Relaxed point defects in PtLi2Si3 (P63/mmc)

Each is one defect in a periodic cell, named by the atoms that it adds and removes. Nearby atoms may have rearranged, and its site needn't be the most stable one. Unless it was free, the lattice is the bulk crystal's, which may come from another functional.

One interstitial H atom (HLi4Pt2Si6), relaxed in r2SCAN with the lattice free:
13
Lattice="2.617 4.3142 0 2.6171 -4.3142 0 0 0 -7.8261" pbc="T T T"
Pt 2.616 4.311 -7.824
Li 2.616 1.398 -7.352
Si 2.616 -2.794 -5.855
Si 1.23 -0.902 -5.855
Si 4.003 -0.902 -5.855
H 2.616 0.14 -5.855
Li 2.616 1.398 -4.357
Pt 2.616 4.311 -3.886
Li 2.616 -1.509 -3.375
Si 1.402 0.707 -1.942
Si 3.83 0.707 -1.942
Si 2.616 2.764 -1.942
Li 2.616 -1.509 -0.509
